Relaxed structures from a DFT study of SiMe3(OMe) adsorbed on bare β-Mo2N(001)

They can include metastable forms and reference structures, such as a clean host or a free molecule. Learned potentials proposed many of the starting structures, and made any amorphous part.

A slab (C4H12Mo64N32OSi), relaxed in r2SCAN+rVV10 with the first 48 atoms held:
114
Lattice="12.0144 0 0 0 12.0144 0 0 0 27" pbc="T T F"
Mo 3.004 0 5
Mo 9.011 0 5
Mo 0 3.004 5
Mo 6.007 3.004 5
Mo 3.004 6.007 5
Mo 9.011 6.007 5
Mo 0 9.011 5
Mo 6.007 9.011 5
N 4.505 1.502 5.111
N 10.513 1.502 5.111
N 1.502 4.505 5.111
N 7.509 4.505 5.111
N 4.505 7.509 5.111
N 10.513 7.509 5.111
N 1.502 10.513 5.111
N 7.509 10.513 5.111
Mo 0 0 5.221
Mo 6.007 0 5.221
Mo 3.004 3.004 5.221
Mo 9.011 3.004 5.221
Mo 0 6.007 5.221
Mo 6.007 6.007 5.221
Mo 3.004 9.011 5.221
Mo 9.011 9.011 5.221
Mo 1.502 1.502 6.975
Mo 7.509 1.502 6.975
Mo 4.505 4.505 6.975
Mo 10.513 4.505 6.975
Mo 1.502 7.509 6.975
Mo 7.509 7.509 6.975
Mo 4.505 10.513 6.975
Mo 10.513 10.513 6.975
N 3.004 0 7.085
N 9.011 0 7.085
N 0 3.004 7.085
N 6.007 3.004 7.085
N 3.004 6.007 7.085
N 9.011 6.007 7.085
N 0 9.011 7.085
N 6.007 9.011 7.085
Mo 4.505 1.502 7.196
Mo 10.513 1.502 7.196
Mo 1.502 4.505 7.196
Mo 7.509 4.505 7.196
Mo 4.505 7.509 7.196
Mo 10.513 7.509 7.196
Mo 1.502 10.513 7.196
Mo 7.509 10.513 7.196
N 4.506 10.508 9.048
N 1.505 1.502 9.081
N 7.504 1.498 9.079
N 4.504 4.509 9.079
N 10.514 4.507 9.085
N 1.51 7.513 9.075
N 7.504 7.511 9.078
N 10.512 10.512 9.079
Mo 12.013 0.005 9.185
Mo 3.001 3.004 9.187
Mo 9.009 2.998 9.187
Mo 0.006 6.012 9.185
Mo 6.002 6.016 9.192
Mo 3.021 9.017 9.182
Mo 9.009 9.009 9.182
Mo 5.993 12.002 9.174
Mo 0 3.004 9.308
Mo 6.01 3.007 9.302
Mo 3.002 6.005 9.307
Mo 9.009 6.005 9.305
Mo 0 9.013 9.301
Mo 5.999 9.019 9.325
Mo 3.007 12.001 9.319
Mo 9.009 12.012 9.304
Mo 4.514 1.518 10.963
Mo 10.517 1.5 10.973
Mo 1.502 4.502 10.967
Mo 7.512 4.506 10.972
Mo 4.501 7.5 11.001
Mo 10.509 7.51 10.969
Mo 1.48 10.509 10.968
Mo 7.527 10.518 10.966
Mo 1.504 1.495 11.068
Mo 7.537 1.531 11.066
Mo 4.506 4.485 11.066
Mo 10.51 4.506 11.072
Mo 1.454 7.481 11.059
Mo 7.531 7.513 11.064
Mo 4.508 10.534 11.114
Mo 10.512 10.511 11.068
N 6.032 0.014 11.314
N 6.024 5.992 11.35
N 2.972 9.016 11.305
N 12.008 0.003 11.372
N 2.997 3.002 11.375
N 9.025 3.011 11.378
N 11.999 5.993 11.381
N 9.017 9.012 11.372
H 3.727 7.341 13.141
H 5.449 7.965 13.19
H 3.752 0.581 13.407
O 4.439 10.643 13.413
H 5.489 0.37 13.799
C 4.521 7.799 13.765
H 1.59 9.33 13.825
C 4.487 11.982 13.944
H 4.757 7.05 14.524
Si 3.97 9.416 14.495
C 2.136 9.534 14.754
H 4.239 11.988 15.007
H 1.842 10.528 15.101
H 1.797 8.81 15.5
H 5.968 9.808 15.908
C 4.899 9.673 16.093
H 4.785 8.781 16.714
H 4.545 10.521 16.681

A slab (C4H12Mo64N32OSi), relaxed in r2SCAN+rVV10 with the first 48 atoms held:
114
Lattice="12.0144 0 0 0 12.0144 0 0 0 27" pbc="T T F"
Mo 3.004 0 5
Mo 9.011 0 5
Mo 0 3.004 5
Mo 6.007 3.004 5
Mo 3.004 6.007 5
Mo 9.011 6.007 5
Mo 0 9.011 5
Mo 6.007 9.011 5
N 4.505 1.502 5.111
N 10.513 1.502 5.111
N 1.502 4.505 5.111
N 7.509 4.505 5.111
N 4.505 7.509 5.111
N 10.513 7.509 5.111
N 1.502 10.513 5.111
N 7.509 10.513 5.111
Mo 0 0 5.221
Mo 6.007 0 5.221
Mo 3.004 3.004 5.221
Mo 9.011 3.004 5.221
Mo 0 6.007 5.221
Mo 6.007 6.007 5.221
Mo 3.004 9.011 5.221
Mo 9.011 9.011 5.221
Mo 1.502 1.502 6.975
Mo 7.509 1.502 6.975
Mo 4.505 4.505 6.975
Mo 10.513 4.505 6.975
Mo 1.502 7.509 6.975
Mo 7.509 7.509 6.975
Mo 4.505 10.513 6.975
Mo 10.513 10.513 6.975
N 3.004 0 7.085
N 9.011 0 7.085
N 0 3.004 7.085
N 6.007 3.004 7.085
N 3.004 6.007 7.085
N 9.011 6.007 7.085
N 0 9.011 7.085
N 6.007 9.011 7.085
Mo 4.505 1.502 7.196
Mo 10.513 1.502 7.196
Mo 1.502 4.505 7.196
Mo 7.509 4.505 7.196
Mo 4.505 7.509 7.196
Mo 10.513 7.509 7.196
Mo 1.502 10.513 7.196
Mo 7.509 10.513 7.196
N 1.502 1.498 9.048
N 7.509 1.502 9.079
N 4.5 4.502 9.079
N 10.516 4.505 9.081
N 1.501 7.512 9.079
N 7.511 7.51 9.085
N 4.5 10.515 9.078
N 10.52 10.517 9.075
Mo 0.017 0.007 9.182
Mo 2.989 2.991 9.174
Mo 9.009 3.009 9.185
Mo 6.005 6.002 9.187
Mo 12.012 6.008 9.187
Mo 2.997 9.02 9.193
Mo 9.017 9.016 9.185
Mo 6.005 12.013 9.183
Mo 2.995 0.009 9.325
Mo 9.011 0.003 9.301
Mo 0.004 2.991 9.318
Mo 6.005 3.001 9.304
Mo 3.006 6.011 9.303
Mo 9.01 6.007 9.308
Mo -0.001 9.009 9.307
Mo 6.005 9.008 9.305
Mo 4.523 1.508 10.967
Mo 10.49 1.499 10.968
Mo 1.51 4.521 10.963
Mo 7.513 4.504 10.973
Mo 4.508 7.51 10.972
Mo 10.513 7.505 10.967
Mo 1.497 10.505 11.002
Mo 7.505 10.514 10.969
Mo 1.504 1.524 11.113
Mo 7.508 1.5 11.068
Mo 4.534 4.535 11.066
Mo 10.515 4.499 11.068
Mo 1.503 7.489 11.066
Mo 7.506 7.51 11.072
Mo 4.527 10.517 11.064
Mo 10.465 10.484 11.06
N 11.983 0.006 11.305
N 3.028 3.018 11.314
N 6.013 0.001 11.372
N 9.004 3.007 11.371
N 6.021 6.015 11.378
N 12.008 6.006 11.374
N 3.02 8.996 11.351
N 8.995 8.997 11.38
H 0.725 10.356 13.148
H 2.447 10.974 13.2
O 1.425 1.643 13.412
H 0.786 3.61 13.372
H 10.602 0.324 13.842
H 2.501 3.362 13.837
C 1.518 10.812 13.773
C 1.485 2.982 13.94
Si 0.969 0.418 14.5
H 1.749 10.065 14.535
C 11.15 0.531 14.768
H 1.19 2.998 14.991
H 10.854 1.524 15.115
H 10.817 11.821 15.517
H 2.978 0.811 15.895
C 1.91 0.685 16.089
H 1.567 1.543 16.67
H 1.794 11.816 16.722

A slab (C4H12Mo64N32OSi), relaxed in r2SCAN+rVV10 with the first 48 atoms held:
114
Lattice="12.0144 0 0 0 12.0144 0 0 0 27" pbc="T T F"
Mo 3.004 0 5
Mo 9.011 0 5
Mo 0 3.004 5
Mo 6.007 3.004 5
Mo 3.004 6.007 5
Mo 9.011 6.007 5
Mo 0 9.011 5
Mo 6.007 9.011 5
N 4.505 1.502 5.111
N 10.513 1.502 5.111
N 1.502 4.505 5.111
N 7.509 4.505 5.111
N 4.505 7.509 5.111
N 10.513 7.509 5.111
N 1.502 10.513 5.111
N 7.509 10.513 5.111
Mo 0 0 5.221
Mo 6.007 0 5.221
Mo 3.004 3.004 5.221
Mo 9.011 3.004 5.221
Mo 0 6.007 5.221
Mo 6.007 6.007 5.221
Mo 3.004 9.011 5.221
Mo 9.011 9.011 5.221
Mo 1.502 1.502 6.975
Mo 7.509 1.502 6.975
Mo 4.505 4.505 6.975
Mo 10.513 4.505 6.975
Mo 1.502 7.509 6.975
Mo 7.509 7.509 6.975
Mo 4.505 10.513 6.975
Mo 10.513 10.513 6.975
N 3.004 0 7.085
N 9.011 0 7.085
N 0 3.004 7.085
N 6.007 3.004 7.085
N 3.004 6.007 7.085
N 9.011 6.007 7.085
N 0 9.011 7.085
N 6.007 9.011 7.085
Mo 4.505 1.502 7.196
Mo 10.513 1.502 7.196
Mo 1.502 4.505 7.196
Mo 7.509 4.505 7.196
Mo 4.505 7.509 7.196
Mo 10.513 7.509 7.196
Mo 1.502 10.513 7.196
Mo 7.509 10.513 7.196
N 4.51 10.513 9.048
N 1.502 1.498 9.081
N 7.505 1.494 9.075
N 4.506 4.506 9.079
N 10.511 4.504 9.085
N 1.506 7.514 9.079
N 7.507 7.515 9.078
N 10.509 10.514 9.079
Mo 0 0.002 9.187
Mo 2.998 3.005 9.185
Mo 9.006 2.998 9.185
Mo 0.006 6.009 9.187
Mo 6.009 6.009 9.183
Mo 3.016 9.025 9.174
Mo 9.002 9.017 9.192
Mo 6.001 11.997 9.182
Mo 9.013 0.001 9.307
Mo 0 3.004 9.308
Mo 6.005 3.003 9.301
Mo 3.006 6.009 9.304
Mo 9.013 6.009 9.305
Mo 5.999 9.019 9.325
Mo 12.011 9.008 9.302
Mo 3.017 12.011 9.319
Mo 4.509 1.524 10.968
Mo 10.517 1.502 10.967
Mo 1.503 4.501 10.973
Mo 7.508 4.509 10.969
Mo 4.5 7.491 10.966
Mo 10.512 7.507 10.972
Mo 1.486 10.505 10.963
Mo 7.517 10.517 11.002
Mo 1.509 1.5 11.068
Mo 7.537 1.55 11.059
Mo 4.507 4.506 11.069
Mo 10.512 4.508 11.072
Mo 1.472 7.481 11.066
Mo 7.505 7.487 11.064
Mo 4.484 10.509 11.114
Mo 10.533 10.512 11.066
N 6.001 0.031 11.305
N 2.99 8.986 11.313
N 9.026 8.995 11.35
N 0.001 0.007 11.374
N 3 3.01 11.371
N 9.025 3.019 11.381
N 6.006 6.001 11.372
N 12.007 5.993 11.378
H 7.672 11.286 13.144
H 7.052 9.564 13.196
O 4.371 10.579 13.413
H 2.409 11.24 13.39
H 5.684 1.408 13.833
H 2.642 9.514 13.821
C 7.215 10.493 13.769
C 3.032 10.524 13.944
H 7.963 10.261 14.53
Si 5.597 11.042 14.498
C 5.482 0.862 14.761
H 3.021 10.798 15.001
H 4.49 1.157 15.114
H 6.21 1.197 15.505
H 5.206 9.04 15.902
C 5.336 10.108 16.091
H 6.225 10.223 16.717
H 4.484 10.456 16.677

A slab (C4H12Mo64N32OSi), relaxed in r2SCAN+rVV10 with the first 48 atoms held:
114
Lattice="12.0144 0 0 0 12.0144 0 0 0 27" pbc="T T F"
Mo 3.004 0 5
Mo 9.011 0 5
Mo 0 3.004 5
Mo 6.007 3.004 5
Mo 3.004 6.007 5
Mo 9.011 6.007 5
Mo 0 9.011 5
Mo 6.007 9.011 5
N 4.505 1.502 5.111
N 10.513 1.502 5.111
N 1.502 4.505 5.111
N 7.509 4.505 5.111
N 4.505 7.509 5.111
N 10.513 7.509 5.111
N 1.502 10.513 5.111
N 7.509 10.513 5.111
Mo 0 0 5.221
Mo 6.007 0 5.221
Mo 3.004 3.004 5.221
Mo 9.011 3.004 5.221
Mo 0 6.007 5.221
Mo 6.007 6.007 5.221
Mo 3.004 9.011 5.221
Mo 9.011 9.011 5.221
Mo 1.502 1.502 6.975
Mo 7.509 1.502 6.975
Mo 4.505 4.505 6.975
Mo 10.513 4.505 6.975
Mo 1.502 7.509 6.975
Mo 7.509 7.509 6.975
Mo 4.505 10.513 6.975
Mo 10.513 10.513 6.975
N 3.004 0 7.085
N 9.011 0 7.085
N 0 3.004 7.085
N 6.007 3.004 7.085
N 3.004 6.007 7.085
N 9.011 6.007 7.085
N 0 9.011 7.085
N 6.007 9.011 7.085
Mo 4.505 1.502 7.196
Mo 10.513 1.502 7.196
Mo 1.502 4.505 7.196
Mo 7.509 4.505 7.196
Mo 4.505 7.509 7.196
Mo 10.513 7.509 7.196
Mo 1.502 10.513 7.196
Mo 7.509 10.513 7.196
N 4.501 10.513 9.048
N 1.504 1.496 9.078
N 7.505 1.497 9.079
N 4.505 4.505 9.079
N 10.514 4.507 9.085
N 1.506 7.517 9.075
N 7.509 7.513 9.081
N 10.516 10.512 9.078
Mo 3.002 3.002 9.183
Mo 9.005 3.002 9.187
Mo 0.005 6.013 9.185
Mo 6.013 6.006 9.185
Mo 3.01 9.028 9.182
Mo 9.011 9.009 9.187
Mo 0.009 12.009 9.192
Mo 5.995 12 9.174
Mo 9.014 0.003 9.302
Mo 6.005 3.002 9.304
Mo 12.012 3.002 9.305
Mo 3.006 6.008 9.301
Mo 9.011 6.007 9.308
Mo 5.994 9.015 9.318
Mo 12.012 9.01 9.307
Mo 3.012 12.006 9.325
Mo 4.511 1.52 10.966
Mo 10.513 1.504 10.972
Mo 1.503 4.502 10.969
Mo 7.508 4.51 10.973
Mo 4.502 7.487 10.968
Mo 10.509 7.509 10.966
Mo 1.493 10.508 11.002
Mo 7.525 10.521 10.962
Mo 1.506 1.524 11.064
Mo 7.538 1.53 11.066
Mo 4.504 4.505 11.069
Mo 10.514 4.503 11.072
Mo 1.473 7.462 11.059
Mo 7.502 7.511 11.068
Mo 4.527 10.516 11.114
Mo 10.492 10.514 11.066
N 6.021 0.025 11.313
N 11.999 0.016 11.35
N 3.01 8.98 11.305
N 3.005 3.01 11.373
N 9.018 3.018 11.378
N 6.011 6.001 11.372
N 12.001 5.992 11.381
N 9.009 9.004 11.374
H 1.335 9.743 13.143
H 1.96 11.464 13.194
H 6.6 9.786 13.397
O 4.639 10.449 13.414
H 3.322 7.604 13.823
C 1.794 10.535 13.767
H 6.368 11.514 13.816
C 5.977 10.505 13.945
Si 3.412 9.982 14.496
H 1.047 10.77 14.529
C 3.525 8.148 14.753
H 5.987 10.24 15.004
H 4.517 7.85 15.104
H 2.798 7.811 15.497
H 3.802 11.98 15.909
C 3.671 10.911 16.093
H 4.521 10.56 16.679
H 2.78 10.793 16.717

A slab (C4H12Mo64N32OSi), relaxed in rev-vdW-DF2 with the first 48 atoms held:
114
Lattice="12.0456 0 0 0 12.0456 0 0 0 27.0702" pbc="T T F"
Mo 3.012 0 5.013
Mo 9.034 0 5.013
Mo 0 3.012 5.013
Mo 6.023 3.012 5.013
Mo 3.012 6.023 5.013
Mo 9.034 6.023 5.013
Mo 0 9.034 5.013
Mo 6.023 9.034 5.013
N 4.517 1.506 5.124
N 10.54 1.506 5.124
N 1.506 4.517 5.124
N 7.529 4.517 5.124
N 4.517 7.529 5.124
N 10.54 7.529 5.124
N 1.506 10.54 5.124
N 7.529 10.54 5.124
Mo 0 0 5.235
Mo 6.023 0 5.235
Mo 3.012 3.012 5.235
Mo 9.034 3.012 5.235
Mo 0 6.023 5.235
Mo 6.023 6.023 5.235
Mo 3.012 9.034 5.235
Mo 9.034 9.034 5.235
Mo 1.506 1.506 6.993
Mo 7.529 1.506 6.993
Mo 4.517 4.517 6.993
Mo 10.54 4.517 6.993
Mo 1.506 7.529 6.993
Mo 7.529 7.529 6.993
Mo 4.517 10.54 6.993
Mo 10.54 10.54 6.993
N 3.012 0 7.103
N 9.034 0 7.103
N 0 3.012 7.103
N 6.023 3.012 7.103
N 3.012 6.023 7.103
N 9.034 6.023 7.103
N 0 9.034 7.103
N 6.023 9.034 7.103
Mo 4.517 1.506 7.215
Mo 10.54 1.506 7.215
Mo 1.506 4.517 7.215
Mo 7.529 4.517 7.215
Mo 4.517 7.529 7.215
Mo 10.54 7.529 7.215
Mo 1.506 10.54 7.215
Mo 7.529 10.54 7.215
N 1.507 1.503 9.107
N 7.526 1.5 9.102
N 4.517 4.518 9.105
N 10.539 4.516 9.109
N 1.509 7.532 9.104
N 7.526 7.534 9.104
N 4.521 10.539 9.078
N 10.537 10.541 9.104
Mo 0 0.003 9.208
Mo 3.006 3.013 9.206
Mo 9.031 3.008 9.207
Mo 0.005 6.024 9.208
Mo 6.024 6.024 9.205
Mo 3.022 9.046 9.199
Mo 9.026 9.04 9.215
Mo 6.018 12.03 9.209
Mo 9.036 0.001 9.325
Mo 0 3.012 9.327
Mo 6.02 3.011 9.322
Mo 3.014 6.025 9.324
Mo 9.036 6.024 9.325
Mo 6.015 9.041 9.343
Mo 12.043 9.032 9.322
Mo 3.023 12.042 9.338
Mo 4.519 1.529 11.006
Mo 10.541 1.506 11.006
Mo 1.506 4.514 11.013
Mo 7.528 4.519 11.009
Mo 4.513 7.512 11.006
Mo 10.541 7.525 11.011
Mo 1.49 10.533 10.999
Mo 7.538 10.543 11.035
Mo 1.512 1.504 11.101
Mo 7.553 1.548 11.094
Mo 4.519 4.518 11.101
Mo 10.539 4.519 11.104
Mo 1.481 7.505 11.1
Mo 7.524 7.505 11.097
Mo 4.5 10.539 11.149
Mo 10.56 10.54 11.098
N 6.018 0.031 11.332
N 2.999 9.013 11.339
N 0 0.007 11.391
N 3.008 3.018 11.387
N 9.046 3.025 11.398
N 6.022 6.016 11.391
N 12.04 6.011 11.394
N 9.049 9.019 11.369
H 7.102 9.554 13.233
H 7.68 11.311 13.168
O 4.386 10.615 13.449
H 2.389 11.19 13.392
C 7.251 10.497 13.803
H 2.694 9.496 13.942
H 5.724 1.379 14.009
C 3.047 10.535 13.994
H 8.024 10.287 14.558
Si 5.629 11.009 14.568
C 5.528 0.792 14.923
H 3.025 10.888 15.035
H 4.538 1.084 15.306
H 6.278 1.084 15.676
H 5.269 8.908 15.851
C 5.361 9.975 16.108
H 4.477 10.265 16.693
H 6.238 10.082 16.765

A slab (C4H12Mo64N32OSi), relaxed in vdW-DF2 with the first 48 atoms held:
114
Lattice="12.3616 0 0 0 12.3616 0 0 0 27.7803" pbc="T T F"
Mo 3.091 0 5.144
Mo 9.271 0 5.144
Mo 0 3.091 5.144
Mo 6.181 3.091 5.144
Mo 3.091 6.181 5.144
Mo 9.271 6.181 5.144
Mo 0 9.271 5.144
Mo 6.181 9.271 5.144
N 4.635 1.545 5.259
N 10.817 1.545 5.259
N 1.545 4.635 5.259
N 7.726 4.635 5.259
N 4.635 7.726 5.259
N 10.817 7.726 5.259
N 1.545 10.817 5.259
N 7.726 10.817 5.259
Mo 0 0 5.372
Mo 6.181 0 5.372
Mo 3.091 3.091 5.372
Mo 9.271 3.091 5.372
Mo 0 6.181 5.372
Mo 6.181 6.181 5.372
Mo 3.091 9.271 5.372
Mo 9.271 9.271 5.372
Mo 1.545 1.545 7.177
Mo 7.726 1.545 7.177
Mo 4.635 4.635 7.177
Mo 10.817 4.635 7.177
Mo 1.545 7.726 7.177
Mo 7.726 7.726 7.177
Mo 4.635 10.817 7.177
Mo 10.817 10.817 7.177
N 3.091 0 7.29
N 9.271 0 7.29
N 0 3.091 7.29
N 6.181 3.091 7.29
N 3.091 6.181 7.29
N 9.271 6.181 7.29
N 0 9.271 7.29
N 6.181 9.271 7.29
Mo 4.635 1.545 7.404
Mo 10.817 1.545 7.404
Mo 1.545 4.635 7.404
Mo 7.726 4.635 7.404
Mo 4.635 7.726 7.404
Mo 10.817 7.726 7.404
Mo 1.545 10.817 7.404
Mo 7.726 10.817 7.404
N 4.637 10.815 9.336
N 1.547 1.541 9.36
N 7.718 1.536 9.359
N 4.636 4.636 9.358
N 10.817 4.636 9.366
N 1.551 7.731 9.355
N 7.723 7.731 9.358
Mo 3.104 9.283 9.444
N 10.813 10.818 9.356
Mo -0.001 0.006 9.46
Mo 3.087 3.09 9.457
Mo 9.267 3.088 9.459
Mo 0.007 6.186 9.462
Mo 6.183 6.183 9.458
Mo 9.263 9.274 9.464
Mo 6.165 12.342 9.474
Mo 3.108 0 9.633
Mo 9.279 0.008 9.612
Mo 0.002 3.093 9.618
Mo 6.184 3.094 9.613
Mo 3.089 6.18 9.614
Mo 9.27 6.181 9.616
Mo 6.171 9.278 9.635
Mo 12.356 9.267 9.609
Mo 10.821 1.545 11.316
Mo 4.642 1.57 11.318
Mo 1.548 4.629 11.321
Mo 7.725 4.641 11.319
Mo 4.622 7.712 11.316
Mo 10.809 7.729 11.318
Mo 1.527 10.802 11.299
Mo 7.746 10.824 11.318
Mo 1.554 1.54 11.41
Mo 7.765 1.592 11.405
Mo 4.638 4.642 11.409
Mo 10.816 4.638 11.415
Mo 1.503 7.689 11.407
Mo 7.712 7.712 11.408
Mo 10.838 10.82 11.405
Mo 4.645 10.826 11.469
N 3.078 9.252 11.625
N 0.003 0.007 11.699
N 6.198 0.039 11.66
N 3.09 3.097 11.694
N 9.288 3.109 11.71
N 6.179 6.177 11.7
N 12.348 6.166 11.708
N 9.278 9.264 11.682
H 7.793 11.369 13.698
H 2.479 11.369 13.808
O 4.508 10.868 13.917
H 7.388 9.694 14.197
H 2.822 9.686 14.313
H 5.875 1.344 14.42
C 3.126 10.726 14.412
C 7.393 10.742 14.508
Si 5.7 11.309 15.091
C 5.616 0.811 15.34
H 8.11 10.838 15.331
H 3.052 11.04 15.453
H 4.614 1.132 15.64
H 6.314 1.132 16.12
H 5.181 9.32 16.524
C 5.323 10.39 16.701
H 4.444 10.767 17.228
H 6.177 10.5 17.377
